Relaxed structures from a DFT study of a vacancy of O next to interstitial H in ZrO2 (P21/c)

They can include metastable forms and reference structures, such as a clean host or a free molecule. Learned potentials proposed many of the starting structures, and made any amorphous part.

A periodic cell (HO95Zr48, charge -1), relaxed in HSE06:
144
Lattice="-4.2653 -10.3944 -5.2491 4.2653 -10.3944 5.2491 -11.1837 5.1972 5.2491" pbc="T T T"
Zr -3.365 -10.171 -3.729
O -4.929 -9.054 -2.752
O -4.478 -11.724 -2.505
O -4.476 -6.528 -2.503
O -2.603 -14.685 -1.842
O -7.755 -9.486 -1.834
O -2.604 -9.497 -1.841
O -2.601 -4.291 -1.835
Zr -6.047 -10.608 -1.519
Zr -6.046 -5.418 -1.525
Zr -3.811 -13.209 -1.095
Zr -8.966 -8.009 -1.096
Zr -3.806 -8.012 -1.101
O -2.099 -17.282 -0.79
O -7.225 -12.073 -0.769
O -2.1 -12.097 -0.791
O -12.409 -6.896 -0.8
O -7.255 -6.894 -0.786
O -2.095 -6.896 -0.798
O -0.227 -19.519 -0.123
O -5.376 -14.331 -0.123
O -0.223 -14.32 -0.119
O -10.53 -9.15 -0.123
O -5.372 -9.13 -0.126
O -0.248 -9.128 -0.129
O -10.529 -3.937 -0.126
O -5.381 -3.936 -0.106
O -0.233 -3.921 -0.129
O -4.9 -11.665 0.125
O -10.077 -6.468 0.127
O -4.919 -6.461 0.112
O -3.041 -13.899 0.784
O -8.206 -8.692 0.793
O -3.046 -8.689 0.786
O -13.341 -3.501 0.782
O -8.198 -3.499 0.796
O -3.049 -3.498 0.79
Zr -1.334 -17.963 1.096
Zr -6.512 -12.774 1.094
Zr -1.34 -12.775 1.1
Zr -11.64 -7.573 1.094
Zr -6.501 -7.559 1.111
Zr -1.337 -7.574 1.093
Zr -11.633 -2.386 1.096
Zr -6.497 -2.374 1.109
Zr -1.35 -2.371 1.104
Zr -4.254 -15.372 1.529
Zr 0.918 -15.356 1.521
Zr -9.407 -10.186 1.522
Zr -4.247 -10.18 1.519
Zr 0.882 -10.176 1.543
Zr -9.374 -4.994 1.544
Zr -4.255 -4.989 1.535
Zr 0.894 -4.961 1.519
Zr -4.256 0.227 1.532
O -2.542 -16.488 1.84
O -7.702 -11.293 1.836
O -2.542 -11.3 1.828
O -12.843 -6.097 1.833
O -7.684 -6.089 1.843
O -2.532 -6.086 1.816
O -7.709 -0.91 1.845
O -2.551 -0.897 1.849
O -5.819 -14.256 2.5
O -0.667 -14.257 2.508
O -10.972 -9.052 2.499
O -5.822 -9.063 2.493
O -0.682 -9.057 2.509
O -10.96 -3.866 2.506
O -0.664 -3.858 2.5
O -5.824 -3.847 2.548
O -5.824 1.343 2.507
O -5.366 -16.918 2.749
O -5.369 -11.731 2.746
O -5.331 -6.531 2.722
O -0.204 -6.529 2.741
O -10.515 -1.333 2.746
O -5.37 -1.314 2.739
O -10.519 -11.708 2.753
O -0.233 -11.731 2.759
O -10.51 -6.528 2.752
O -8.652 -14.677 3.385
O -3.486 -14.69 3.413
O -8.649 -9.515 3.407
O -3.483 -9.527 3.396
O 1.655 -9.482 3.424
O -3.456 -4.295 3.393
O -8.643 0.899 3.41
O -8.626 -4.292 3.451
Zr -6.968 -15.8 3.692
Zr -12.077 -10.598 3.735
Zr -6.931 -10.613 3.727
Zr -1.789 -10.618 3.73
Zr -12.082 -5.42 3.723
Zr -1.774 -5.426 3.72
Zr -12.078 -0.21 3.714
Zr -6.939 -0.232 3.72
Zr -6.873 -5.366 3.806
Zr -9.834 -13.216 4.135
Zr -4.687 -8.024 4.125
Zr -9.852 -2.824 4.149
Zr -4.67 -2.835 4.132
Zr -9.852 2.388 4.129
Zr -4.7 -13.219 4.153
Zr 0.456 -13.211 4.161
Zr -9.818 -8.014 4.153
Zr 0.453 -8.01 4.159
O -8.103 -6.94 4.438
O -2.938 -6.937 4.423
O -8.131 -12.095 4.463
O -2.989 -12.102 4.469
O 2.145 -12.076 4.497
O -8.135 -1.721 4.465
O -6.255 -9.149 5.117
O -1.098 -9.14 5.131
O -5.641 -6.564 5.314
O -5.802 -11.669 5.373
O -0.659 -11.665 5.38
O -10.952 -11.647 5.375
O -10.958 -6.457 5.373
O -0.643 -6.46 5.376
O -5.823 -1.311 5.373
O -10.956 -1.25 5.367
O -10.959 3.936 5.363
H -7.104 -4.896 5.726
O -9.065 -8.691 6.031
O -3.904 -8.73 6.017
O 1.225 -8.687 6.042
O -3.952 -3.486 6.028
O -9.086 1.707 6.023
O -9.139 -3.458 6.073
Zr -2.242 -7.565 6.346
Zr -7.366 -7.481 6.305
Zr -7.417 -2.365 6.373
Zr -5.216 -4.97 6.681
Zr -5.145 -10.159 6.764
O -8.573 -11.292 7.082
O -3.434 -6.093 7.058
O -8.572 -0.873 7.083
O -8.687 -6.162 7.166
O -6.699 -9.033 7.737
O -6.72 -3.816 7.755
O -6.275 -6.505 7.976
Zr -7.833 -5.416 8.972

A periodic cell (HO95Zr48, charge -2, net moment 1 μB), relaxed in HSE06:
144
Lattice="-4.2653 -10.3944 -5.2491 4.2653 -10.3944 5.2491 -11.1837 5.1972 5.2491" pbc="T T T"
Zr -3.364 -10.16 -3.746
O -4.932 -9.017 -2.753
O -4.334 -11.56 -2.533
O -4.474 -6.509 -2.497
O -2.572 -9.446 -1.857
O -2.623 -14.708 -1.825
O -7.744 -9.487 -1.841
O -2.607 -4.297 -1.824
Zr -6.047 -10.696 -1.561
Zr -6.04 -5.403 -1.527
Zr -3.907 -13.209 -1.223
Zr -8.945 -8.022 -1.11
Zr -3.818 -8.024 -1.108
O -2.11 -17.298 -0.785
O -2.101 -12.096 -0.821
O -12.378 -6.907 -0.827
O -7.247 -6.89 -0.79
O -2.125 -6.882 -0.778
O -7.37 -12.024 -0.704
O -0.23 -19.522 -0.126
O -5.411 -14.35 -0.103
O -0.222 -14.327 -0.126
O -10.506 -9.132 -0.133
O -5.377 -9.143 -0.133
O -0.237 -9.14 -0.121
O -10.527 -3.929 -0.124
O -5.374 -3.926 -0.118
O -0.242 -3.942 -0.086
O -4.959 -11.669 0.108
O -10.058 -6.453 0.114
O -4.925 -6.457 0.124
O -3.055 -13.91 0.763
O -8.192 -8.693 0.788
O -3.053 -8.697 0.788
O -13.337 -3.455 0.776
O -8.197 -3.498 0.786
O -3.045 -3.497 0.835
Zr -1.344 -17.963 1.104
Zr -6.506 -12.77 1.097
Zr -1.38 -12.791 1.063
Zr -11.642 -7.575 1.082
Zr -6.487 -7.581 1.09
Zr -1.341 -7.564 1.098
Zr -11.64 -2.367 1.102
Zr -6.488 -2.378 1.101
Zr -1.253 -2.446 1.218
Zr -4.243 -15.357 1.504
Zr 0.893 -15.364 1.531
Zr -9.402 -10.175 1.53
Zr -4.259 -10.182 1.505
Zr 0.888 -10.187 1.528
Zr -9.404 -4.977 1.53
Zr -4.251 -4.969 1.531
Zr -4.224 0.218 1.533
Zr 0.849 -4.921 1.574
O -2.541 -16.486 1.842
O -2.553 -11.299 1.824
O -7.693 -6.098 1.835
O -2.545 -6.077 1.833
O -12.797 -6.049 1.795
O -7.698 -0.899 1.833
O -2.523 -0.861 1.83
O -7.702 -11.292 1.867
O -5.82 -14.256 2.507
O -0.672 -14.254 2.498
O -10.962 -9.053 2.499
O -5.82 -9.066 2.496
O -0.684 -9.075 2.497
O -5.843 -3.862 2.501
O -10.954 -3.844 2.5
O -5.82 1.331 2.498
O -5.36 -16.931 2.741
O -5.365 -11.732 2.741
O -0.211 -6.561 2.743
O -5.368 -6.544 2.747
O -10.51 -1.323 2.746
O -10.486 -11.719 2.757
O -0.218 -11.732 2.753
O -10.499 -6.526 2.752
O -5.374 -1.337 2.753
H -1.505 -2.86 3.134
O -8.64 -14.699 3.42
O -3.488 -14.686 3.409
O -8.631 -9.481 3.415
O -3.504 -9.523 3.408
O 1.65 -9.506 3.418
O -8.64 -4.304 3.417
O -8.636 0.895 3.403
O -3.547 -4.341 3.46
Zr -6.922 -15.81 3.714
Zr -12.114 -10.614 3.708
Zr -6.931 -10.609 3.725
Zr -1.781 -10.622 3.716
Zr -12.103 -5.428 3.717
Zr -6.934 -5.419 3.723
Zr -1.786 -5.396 3.727
Zr -12.082 -0.222 3.746
Zr -6.94 -0.22 3.728
Zr -9.842 -13.203 4.148
Zr -4.693 -13.214 4.148
Zr -4.681 -8.02 4.146
Zr 0.447 -8.017 4.142
Zr 0.494 -13.196 4.179
Zr -9.849 -8.011 4.151
Zr -9.856 -2.815 4.159
Zr -4.713 -2.818 4.172
Zr -9.841 2.382 4.175
O -2.959 -6.957 4.432
O -8.129 -12.082 4.461
O -2.985 -12.1 4.459
O 2.181 -12.101 4.47
O -8.135 -6.896 4.468
O -8.144 -1.706 4.458
O -6.264 -9.128 5.136
O -1.114 -9.139 5.122
O -6.274 -3.944 5.134
O -10.96 -11.655 5.376
O -5.798 -11.655 5.369
O -0.656 -11.659 5.378
O -10.955 -6.47 5.374
O -5.8 -6.466 5.37
O -0.654 -6.464 5.37
O -10.975 -1.282 5.352
O -5.836 -1.263 5.384
O -10.902 3.932 5.352
O -9.077 -8.693 6.042
O -3.934 -8.69 6.042
O 1.209 -8.678 6.04
O -9.095 -3.504 6.041
O -9.023 1.7 5.997
O -3.953 -3.491 6.061
Zr -2.218 -7.581 6.343
Zr -7.373 -7.575 6.354
Zr -7.397 -2.367 6.367
Zr -5.137 -10.17 6.783
Zr -5.146 -4.979 6.781
O -8.575 -11.281 7.094
O -8.578 -6.098 7.088
O -3.418 -6.082 7.061
O -8.558 -0.909 7.107
O -6.707 -9.054 7.77
O -6.706 -3.855 7.758
O -6.246 -6.529 7.988
Zr -7.825 -5.44 8.995

A periodic cell (HO95Zr48, charge -1), relaxed in DD-r2SCAN (20.6% exact exchange):
144
Lattice="-4.2734 -10.3983 -5.2344 4.2734 -10.3983 5.2344 -11.1317 5.1992 5.2344" pbc="T T T"
Zr -3.373 -10.182 -3.717
O -4.935 -9.057 -2.736
O -4.469 -11.733 -2.503
O -4.466 -6.535 -2.501
O -2.62 -14.719 -1.816
O -7.758 -9.515 -1.807
O -2.624 -9.527 -1.813
O -2.618 -4.316 -1.811
Zr -6.036 -10.608 -1.513
Zr -6.035 -5.417 -1.52
Zr -3.806 -13.211 -1.092
Zr -8.947 -8.009 -1.092
Zr -3.803 -8.012 -1.096
O -2.08 -17.315 -0.809
O -7.189 -12.103 -0.783
O -2.081 -12.129 -0.809
O -12.361 -6.925 -0.817
O -7.222 -6.921 -0.803
O -2.078 -6.924 -0.814
O -0.236 -19.532 -0.115
O -5.369 -14.34 -0.116
O -0.231 -14.33 -0.112
O -10.51 -9.155 -0.115
O -5.367 -9.136 -0.117
O -0.257 -9.137 -0.121
O -10.508 -3.942 -0.118
O -5.375 -3.941 -0.1
O -0.241 -3.927 -0.122
O -4.877 -11.667 0.12
O -10.043 -6.469 0.12
O -4.899 -6.463 0.107
O -3.047 -13.882 0.803
O -8.198 -8.674 0.811
O -3.053 -8.669 0.807
O -13.32 -3.481 0.802
O -8.19 -3.479 0.814
O -3.055 -3.479 0.809
Zr -1.327 -17.978 1.094
Zr -6.486 -12.784 1.093
Zr -1.332 -12.787 1.098
Zr -11.603 -7.583 1.092
Zr -6.478 -7.569 1.111
Zr -1.33 -7.584 1.092
Zr -11.596 -2.394 1.094
Zr -6.474 -2.382 1.106
Zr -1.341 -2.38 1.104
Zr -4.238 -15.385 1.526
Zr 0.916 -15.371 1.517
Zr -9.377 -10.197 1.517
Zr -4.232 -10.19 1.517
Zr 0.882 -10.188 1.54
Zr -9.345 -5.002 1.539
Zr -4.238 -4.997 1.531
Zr 0.897 -4.972 1.515
Zr -4.241 0.22 1.529
O -2.512 -16.473 1.815
O -7.656 -11.275 1.812
O -2.511 -11.28 1.802
O -12.785 -6.078 1.808
O -7.641 -6.07 1.819
O -2.502 -6.067 1.793
O -7.665 -0.888 1.821
O -2.521 -0.876 1.827
O -5.8 -14.262 2.5
O -0.664 -14.262 2.507
O -10.939 -9.056 2.499
O -5.805 -9.065 2.495
O -0.68 -9.061 2.509
O -10.93 -3.868 2.506
O -0.66 -3.861 2.5
O -5.804 -3.847 2.544
O -5.807 1.343 2.508
O -5.335 -16.929 2.735
O -10.472 -11.72 2.739
O -5.337 -11.739 2.733
O -0.218 -11.74 2.747
O -10.464 -6.536 2.738
O -5.3 -6.537 2.713
O -0.186 -6.536 2.728
O -10.469 -1.339 2.733
O -5.339 -1.318 2.726
O -8.632 -14.708 3.398
O -3.48 -14.721 3.425
O -3.481 -9.557 3.411
O -8.629 -9.542 3.418
O 1.644 -9.512 3.436
O -3.448 -4.319 3.402
O -8.626 0.87 3.425
O -8.61 -4.318 3.459
Zr -6.934 -15.803 3.684
Zr -12.027 -10.601 3.723
Zr -6.898 -10.613 3.717
Zr -1.77 -10.619 3.722
Zr -12.033 -5.42 3.714
Zr -1.754 -5.423 3.71
Zr -12.03 -0.207 3.705
Zr -6.904 -0.229 3.711
Zr -6.84 -5.36 3.798
Zr -9.795 -13.218 4.125
Zr -4.673 -13.22 4.142
Zr -9.776 -8.013 4.142
Zr -4.66 -8.023 4.115
Zr 0.466 -8.01 4.147
Zr -9.812 -2.823 4.138
Zr -4.644 -2.833 4.122
Zr -9.811 2.392 4.119
Zr 0.468 -13.212 4.15
O -8.076 -12.124 4.431
O -2.947 -12.132 4.437
O -8.05 -6.962 4.413
O -2.9 -6.962 4.393
O -8.076 -1.755 4.431
O 2.171 -12.105 4.47
O -6.227 -9.155 5.111
O -1.086 -9.146 5.124
O -5.61 -6.561 5.301
O -10.898 -1.251 5.345
O -10.9 3.937 5.344
O -10.895 -11.653 5.354
O -5.759 -11.672 5.353
O -0.631 -11.668 5.36
O -10.9 -6.461 5.353
O -0.616 -6.462 5.355
O -5.779 -1.306 5.352
H -7.078 -4.872 5.696
O -9.032 -8.681 6.031
O -3.888 -8.711 6.023
O 1.226 -8.669 6.046
O -3.93 -3.467 6.034
O -9.056 1.73 6.029
O -9.112 -3.437 6.079
Zr -2.211 -7.575 6.33
Zr -7.323 -7.501 6.291
Zr -7.37 -2.379 6.352
Zr -5.107 -10.172 6.747
Zr -5.173 -4.974 6.663
O -8.507 -11.277 7.045
O -3.383 -6.074 7.02
O -8.501 -0.854 7.039
O -8.628 -6.156 7.137
O -6.66 -9.039 7.723
O -6.679 -3.822 7.739
O -6.223 -6.513 7.948
Zr -7.776 -5.418 8.949

A periodic cell (HO95Zr48, charge -2, net moment 1 μB), relaxed in DD-r2SCAN (20.6% exact exchange):
144
Lattice="-4.2734 -10.3983 -5.2344 4.2734 -10.3983 5.2344 -11.1317 5.1992 5.2344" pbc="T T T"
Zr -3.369 -10.169 -3.735
O -4.937 -9.022 -2.738
O -4.334 -11.571 -2.526
O -4.465 -6.517 -2.496
O -2.633 -14.732 -1.799
O -7.745 -9.508 -1.819
O -2.588 -9.473 -1.832
O -2.624 -4.324 -1.8
Zr -6.037 -10.687 -1.553
Zr -6.029 -5.401 -1.522
Zr -3.899 -13.213 -1.219
Zr -8.927 -8.019 -1.107
Zr -3.814 -8.021 -1.104
O -2.091 -17.329 -0.8
O -2.086 -12.122 -0.837
O -12.331 -6.933 -0.844
O -7.215 -6.915 -0.806
O -2.106 -6.909 -0.796
O -7.345 -12.038 -0.712
O -0.237 -19.533 -0.118
O -5.4 -14.354 -0.097
O -0.229 -14.335 -0.119
O -10.484 -9.138 -0.127
O -5.372 -9.148 -0.126
O -0.245 -9.147 -0.114
O -10.507 -3.934 -0.117
O -5.366 -3.931 -0.111
O -0.251 -3.947 -0.08
O -4.94 -11.672 0.102
O -10.023 -6.455 0.107
O -4.904 -6.458 0.118
O -3.06 -13.893 0.782
O -8.182 -8.676 0.805
O -3.06 -8.678 0.808
O -8.189 -3.478 0.805
O -3.049 -3.478 0.85
O -13.314 -3.434 0.795
Zr -1.336 -17.977 1.101
Zr -6.483 -12.778 1.096
Zr -1.37 -12.802 1.061
Zr -11.604 -7.586 1.079
Zr -6.464 -7.589 1.088
Zr -1.331 -7.576 1.097
Zr -11.601 -2.375 1.1
Zr -6.465 -2.385 1.098
Zr -1.245 -2.451 1.214
Zr -4.229 -15.37 1.5
Zr 0.895 -15.377 1.527
Zr -9.37 -10.185 1.525
Zr -4.243 -10.193 1.502
Zr 0.89 -10.198 1.523
Zr -9.373 -4.986 1.526
Zr -4.235 -4.977 1.527
Zr -4.209 0.212 1.529
Zr 0.843 -4.929 1.577
O -2.512 -16.471 1.817
O -7.657 -11.274 1.847
O -2.524 -11.283 1.8
O -7.649 -6.079 1.811
O -2.514 -6.056 1.806
O -12.741 -6.034 1.771
O -7.652 -0.877 1.807
O -2.495 -0.844 1.81
O -5.803 -14.26 2.506
O -0.668 -14.26 2.498
O -10.927 -9.057 2.498
O -5.801 -9.068 2.496
O -0.682 -9.084 2.496
O -5.825 -3.862 2.5
O -10.923 -3.847 2.5
O -5.802 1.334 2.496
O -5.329 -16.939 2.726
O -10.439 -11.728 2.744
O -5.333 -11.74 2.728
O -0.2 -11.742 2.738
O -0.192 -6.581 2.727
O -10.454 -6.533 2.738
O -5.336 -6.548 2.732
O -10.463 -1.327 2.732
O -5.342 -1.339 2.74
H -1.499 -2.881 3.115
O -8.62 -14.729 3.431
O -3.483 -14.716 3.42
O -3.5 -9.555 3.421
O -8.61 -9.509 3.427
O 1.643 -9.533 3.427
O -8.62 -4.329 3.428
O -8.615 0.872 3.409
O -3.542 -4.364 3.47
Zr -6.889 -15.812 3.704
Zr -12.062 -10.616 3.699
Zr -6.895 -10.608 3.717
Zr -1.761 -10.623 3.707
Zr -12.052 -5.427 3.707
Zr -6.9 -5.417 3.713
Zr -1.761 -5.385 3.71
Zr -12.033 -0.219 3.736
Zr -6.905 -0.215 3.717
Zr -9.799 -13.205 4.137
Zr -4.666 -13.216 4.137
Zr -9.807 -8.011 4.14
Zr -4.65 -8.017 4.133
Zr 0.459 -8.018 4.129
Zr -9.814 -2.811 4.148
Zr 0.507 -13.199 4.167
Zr -4.687 -2.815 4.161
Zr -9.798 2.384 4.163
O -8.071 -12.113 4.429
O -2.944 -12.131 4.427
O 2.207 -12.128 4.438
O -2.913 -6.986 4.395
O -8.079 -6.922 4.436
O -8.089 -1.728 4.427
O -6.233 -9.134 5.128
O -1.098 -9.146 5.114
O -6.246 -3.948 5.126
O -5.754 -11.658 5.349
O -5.756 -6.467 5.348
O -0.623 -6.462 5.347
O -10.92 -1.281 5.332
O -10.847 3.935 5.335
O -10.901 -11.659 5.355
O -0.627 -11.663 5.357
O -10.898 -6.471 5.352
O -5.795 -1.262 5.365
O -9.045 -8.674 6.046
O -3.916 -8.669 6.044
O 1.212 -8.661 6.043
O -9.063 -3.484 6.043
O -8.984 1.712 5.992
O -3.936 -3.47 6.066
Zr -7.326 -7.584 6.337
Zr -2.186 -7.587 6.321
Zr -7.353 -2.373 6.351
Zr -5.097 -10.179 6.762
Zr -5.107 -4.987 6.762
O -8.51 -6.078 7.049
O -3.365 -6.061 7.02
O -8.507 -11.263 7.054
O -8.493 -0.891 7.074
O -6.665 -3.856 7.744
O -6.666 -9.058 7.755
O -6.191 -6.536 7.961
Zr -7.766 -5.437 8.97

A periodic cell (HO95Zr48, charge -1), relaxed in r2SCAN:
144
Lattice="-4.2817 -10.4501 -5.2588 4.2817 -10.4501 5.2588 -11.1779 5.2251 5.2588" pbc="T T T"
Zr -3.383 -10.229 -3.736
O -4.953 -9.102 -2.749
O -4.478 -11.793 -2.514
O -4.476 -6.569 -2.512
O -2.628 -14.799 -1.819
O -7.783 -9.567 -1.811
O -2.633 -9.58 -1.816
O -2.627 -4.345 -1.813
Zr -6.05 -10.665 -1.52
Zr -6.053 -5.45 -1.524
Zr -3.82 -13.283 -1.1
Zr -8.98 -8.056 -1.099
Zr -3.816 -8.057 -1.103
O -2.085 -17.408 -0.819
O -7.209 -12.166 -0.793
O -2.087 -12.195 -0.818
O -12.403 -6.966 -0.826
O -7.247 -6.961 -0.812
O -2.084 -6.963 -0.823
O -0.241 -19.631 -0.115
O -5.391 -14.413 -0.118
O -0.236 -14.404 -0.114
O -10.552 -9.204 -0.116
O -5.39 -9.182 -0.117
O -0.265 -9.185 -0.123
O -10.548 -3.964 -0.119
O -5.398 -3.963 -0.099
O -0.245 -3.949 -0.122
O -4.887 -11.725 0.121
O -10.076 -6.502 0.121
O -4.914 -6.496 0.109
O -3.06 -13.948 0.813
O -8.23 -8.716 0.819
O -3.066 -8.709 0.816
O -13.369 -3.495 0.812
O -8.221 -3.493 0.823
O -3.068 -3.493 0.818
Zr -1.332 -18.064 1.101
Zr -6.508 -12.843 1.1
Zr -1.336 -12.847 1.105
Zr -11.644 -7.618 1.101
Zr -6.502 -7.605 1.116
Zr -1.333 -7.619 1.1
Zr -11.637 -2.401 1.101
Zr -6.496 -2.39 1.113
Zr -1.345 -2.389 1.11
Zr -4.257 -15.458 1.53
Zr 0.914 -15.444 1.523
Zr -9.417 -10.246 1.523
Zr -4.251 -10.236 1.523
Zr 0.879 -10.235 1.546
Zr -9.385 -5.022 1.543
Zr -4.258 -5.019 1.537
Zr 0.898 -4.995 1.52
Zr -4.26 0.225 1.534
O -2.523 -16.551 1.819
O -7.685 -11.328 1.815
O -2.521 -11.332 1.807
O -12.832 -6.105 1.811
O -7.672 -6.099 1.822
O -2.513 -6.095 1.796
O -7.692 -0.888 1.823
O -2.531 -0.877 1.827
O -5.827 -14.332 2.511
O -0.674 -14.333 2.519
O -10.984 -9.101 2.511
O -5.834 -9.109 2.506
O -0.691 -9.105 2.522
O -10.978 -3.888 2.516
O -0.669 -3.88 2.51
O -5.836 1.349 2.52
O -5.834 -3.865 2.559
O -5.354 -17.015 2.749
O -5.356 -11.799 2.747
O -5.319 -6.571 2.726
O -0.187 -6.57 2.741
O -10.506 -1.348 2.746
O -5.357 -1.325 2.738
O -10.508 -11.782 2.752
O -0.217 -11.8 2.761
O -10.502 -6.57 2.752
O -8.665 -14.784 3.42
O -3.498 -14.799 3.447
O -8.664 -9.592 3.44
O -3.5 -9.606 3.435
O -3.464 -4.344 3.422
O -8.663 0.865 3.45
O 1.642 -9.568 3.461
O -8.649 -4.344 3.478
Zr -6.96 -15.888 3.705
Zr -12.072 -10.66 3.741
Zr -6.925 -10.671 3.736
Zr -1.779 -10.676 3.741
Zr -12.08 -5.453 3.734
Zr -1.763 -5.456 3.73
Zr -12.076 -0.214 3.725
Zr -6.931 -0.238 3.732
Zr -6.871 -5.392 3.806
Zr -9.837 -13.288 4.145
Zr -4.687 -8.065 4.134
Zr -4.66 -2.846 4.139
Zr -9.853 2.398 4.137
Zr -4.697 -13.291 4.159
Zr 0.461 -13.284 4.168
Zr -9.818 -8.057 4.161
Zr 0.46 -8.056 4.164
Zr -9.858 -2.843 4.155
O -8.109 -12.188 4.448
O -8.087 -6.994 4.434
O -2.92 -6.997 4.411
O -8.103 -1.78 4.442
O -2.963 -12.197 4.452
O 2.176 -12.176 4.478
O -6.26 -9.199 5.135
O -1.102 -9.193 5.148
O -5.645 -6.58 5.324
O -10.937 -11.712 5.38
O -5.783 -11.729 5.379
O -0.637 -11.726 5.385
O -10.943 -6.494 5.38
O -0.622 -6.494 5.381
O -10.94 -1.257 5.37
O -5.799 -1.315 5.376
O -10.942 3.956 5.37
H -7.079 -4.789 5.689
O -9.075 -8.719 6.068
O -3.916 -8.746 6.06
O 1.22 -8.708 6.081
O -3.949 -3.483 6.067
O -9.163 -3.447 6.116
O -9.097 1.743 6.064
Zr -7.354 -7.539 6.325
Zr -2.226 -7.608 6.362
Zr -7.404 -2.398 6.381
Zr -5.2 -4.993 6.696
Zr -5.135 -10.219 6.778
O -3.406 -6.102 7.05
O -8.546 -11.329 7.072
O -8.536 -0.855 7.062
O -8.653 -6.165 7.152
O -6.697 -9.087 7.76
O -6.714 -3.843 7.782
O -6.249 -6.55 7.988
Zr -7.812 -5.449 8.993

A periodic cell (HO95Zr48, charge -2, net moment 1 μB), relaxed in r2SCAN:
144
Lattice="-4.2817 -10.4501 -5.2588 4.2817 -10.4501 5.2588 -11.1779 5.2251 5.2588" pbc="T T T"
Zr -3.382 -10.219 -3.751
O -4.956 -9.071 -2.75
O -4.357 -11.652 -2.542
O -4.473 -6.551 -2.507
O -2.632 -14.803 -1.812
O -7.774 -9.561 -1.818
O -2.605 -9.532 -1.828
O -2.63 -4.348 -1.802
Zr -6.054 -10.738 -1.556
Zr -6.047 -5.434 -1.526
Zr -3.912 -13.291 -1.221
Zr -8.961 -8.062 -1.113
Zr -3.827 -8.063 -1.109
O -12.373 -6.973 -0.852
O -2.1 -17.415 -0.808
O -2.093 -12.188 -0.844
O -7.238 -6.954 -0.814
O -2.109 -6.949 -0.805
O -7.354 -12.121 -0.734
O -0.243 -19.63 -0.118
O -5.425 -14.424 -0.089
O -0.233 -14.407 -0.118
O -10.527 -9.184 -0.128
O -5.393 -9.191 -0.126
O -0.251 -9.192 -0.113
O -10.548 -3.954 -0.116
O -5.391 -3.95 -0.112
O -0.255 -3.971 -0.075
O -4.951 -11.726 0.104
O -10.056 -6.485 0.11
O -4.917 -6.487 0.119
O -3.071 -13.961 0.789
O -8.215 -8.712 0.817
O -3.076 -8.705 0.825
O -13.365 -3.451 0.809
O -8.221 -3.488 0.816
O -3.064 -3.489 0.857
Zr -1.341 -18.062 1.108
Zr -1.374 -12.859 1.069
Zr -6.504 -12.837 1.104
Zr -11.643 -7.617 1.088
Zr -6.486 -7.622 1.096
Zr -1.335 -7.604 1.106
Zr -11.643 -2.383 1.107
Zr -6.488 -2.39 1.105
Zr -1.258 -2.453 1.204
Zr -4.248 -15.443 1.509
Zr 0.895 -15.448 1.531
Zr -9.409 -10.231 1.532
Zr -4.262 -10.238 1.508
Zr 0.888 -10.241 1.529
Zr -9.411 -5.005 1.532
Zr -4.259 -4.995 1.532
Zr -4.228 0.218 1.535
Zr 0.863 -4.962 1.569
O -2.522 -16.549 1.823
O -7.682 -11.32 1.844
O -2.533 -11.331 1.801
O -12.794 -6.064 1.78
O -7.677 -6.103 1.814
O -2.506 -6.055 1.803
O -7.681 -0.873 1.808
O -2.509 -0.848 1.818
O -5.831 -14.329 2.521
O -0.676 -14.329 2.51
O -10.973 -9.099 2.509
O -5.829 -9.111 2.508
O -0.691 -9.121 2.508
O -10.971 -3.865 2.512
O -5.858 -3.877 2.511
O -5.83 1.343 2.507
O -5.347 -17.022 2.741
O -5.351 -11.798 2.742
O -5.352 -6.582 2.743
O -0.185 -6.601 2.735
O -10.499 -1.334 2.745
O -10.471 -11.789 2.756
O -0.202 -11.799 2.751
O -10.493 -6.565 2.751
O -5.362 -1.345 2.753
H -1.487 -3.012 3.088
O -3.5 -14.793 3.443
O -3.518 -9.607 3.444
O 1.642 -9.582 3.449
O -8.652 0.873 3.432
O -8.657 -14.808 3.454
O -8.647 -9.562 3.451
O -8.656 -4.356 3.45
O -3.574 -4.398 3.498
Zr -6.917 -15.894 3.724
Zr -12.105 -10.673 3.719
Zr -6.923 -10.665 3.736
Zr -1.771 -10.678 3.727
Zr -12.1 -5.46 3.729
Zr -6.925 -5.448 3.732
Zr -1.778 -5.407 3.732
Zr -6.933 -0.219 3.736
Zr -12.077 -0.225 3.753
Zr 0.451 -8.057 4.147
Zr -9.842 -13.276 4.155
Zr -4.691 -13.285 4.156
Zr 0.496 -13.269 4.182
Zr -9.849 -8.055 4.158
Zr -4.673 -8.059 4.151
Zr -9.856 -2.831 4.165
Zr -4.713 -2.832 4.178
Zr -9.841 2.394 4.179
O -8.104 -12.18 4.443
O -2.958 -12.195 4.441
O -2.924 -7.022 4.405
O -8.122 -1.741 4.441
O 2.208 -12.191 4.454
O -8.112 -6.961 4.451
O -1.113 -9.19 5.138
O -6.266 -9.179 5.152
O -6.281 -3.968 5.151
O -10.943 -11.717 5.381
O -5.778 -11.715 5.375
O -0.632 -11.719 5.383
O -10.941 -6.501 5.378
O -5.779 -6.497 5.373
O -0.63 -6.49 5.373
O -10.955 -1.288 5.357
O -5.814 -1.266 5.389
O -10.887 3.956 5.358
O -9.031 1.726 6.03
O -9.086 -8.712 6.08
O -3.939 -8.704 6.078
O 1.208 -8.7 6.076
O -9.103 -3.496 6.077
O -3.962 -3.478 6.103
Zr -7.359 -7.616 6.367
Zr -2.2 -7.619 6.353
Zr -7.38 -2.384 6.38
Zr -5.126 -10.223 6.791
Zr -5.135 -5.007 6.791
O -3.384 -6.085 7.047
O -8.545 -11.315 7.081
O -8.549 -6.102 7.076
O -8.526 -0.89 7.097
O -6.704 -9.101 7.791
O -6.703 -3.876 7.78
O -6.22 -6.569 7.997
Zr -7.804 -5.465 9.01
